Relaxed surfaces of RbH (Pm-3m)

Miller indices refer to the conventional cell with roughly a = 3.6 Å. A slab's termination, or an adsorbate's site, needn't be the most stable one. Unless it was free, the lattice is the bulk crystal's, which may come from another functional.

A (111) slab (14 H and 14 Rb atoms), relaxed in r2SCAN+rVV10:
28
Lattice="5.0024 0 0 0 8.6644 0 0 0 30.1955" pbc="T T F"
Rb 0 0.054 8.077
H 2.501 7.538 8.685
H 0 2.677 8.993
Rb 0 5.43 9.78
Rb 2.501 1.713 10.074
H 0 8.646 10.975
H 2.501 4.375 11.114
Rb 2.501 7.236 11.878
Rb 0 2.862 12.185
H 0 5.746 13.027
H 2.501 1.473 13.057
Rb 2.501 4.416 14.063
Rb 0 8.582 14.082
H 0 2.889 15.124
H 2.501 7.219 15.071
Rb 2.501 1.526 16.114
Rb 0 5.692 16.133
H 0 8.636 17.139
H 2.501 4.362 17.168
Rb 2.501 7.247 18.011
Rb 0 2.873 18.318
H 0 5.733 19.081
H 2.501 1.463 19.221
Rb 0 8.395 20.121
Rb 2.501 4.679 20.415
H 2.501 7.432 21.203
H 0 2.57 21.511
Rb 2.501 1.391 22.119

A (111) slab with H2 beyond the crystal's formula (14 H and 12 Rb atoms, net moment 0.2 μB), relaxed in r2SCAN+rVV10:
26
Lattice="5.0024 0 0 0 8.6644 0 0 0 30.1955" pbc="T T F"
Rb 2.501 1.567 7.186
H 0 5.767 9.343
H 2.501 1.482 10.048
H 0 5.935 10.073
Rb 0 0.289 10.717
Rb 2.501 4.169 10.856
H 2.501 7.042 11.958
H 0 3.053 12.057
Rb 2.501 1.411 13.04
Rb 0 5.797 13.146
H 0 0 14.042
H 2.501 4.337 14.117
Rb 0 2.888 15.098
Rb 2.501 7.22 15.098
H 2.501 1.439 16.078
H 0 5.776 16.154
Rb 0 8.643 17.05
Rb 2.501 4.365 17.156
H 0 2.723 18.139
H 2.501 7.399 18.237
Rb 2.501 1.607 19.339
Rb 0 5.487 19.479
H 2.501 4.294 20.147
H 0 8.506 20.122
H 0 0.01 20.852
Rb 2.501 4.209 23.01

A (111) slab with Rb beyond the crystal's formula (6 H and 7 Rb atoms, net moment 1 μB), relaxed in r2SCAN+rVV10:
13
Lattice="5.0024 0 0 2.5012 4.3322 0 0 0 28.1532" pbc="T T F"
Rb 0 0 7.527
H 2.501 1.444 8.95
Rb 5.002 2.888 10.046
H 0 0 11.024
Rb 2.501 1.444 12.035
H 5.002 2.888 13.053
Rb 0 0 14.077
H 2.501 1.444 15.1
Rb 5.002 2.888 16.118
H 0 0 17.13
Rb 2.501 1.444 18.107
H 5.002 2.888 19.203
Rb 0 0 20.626
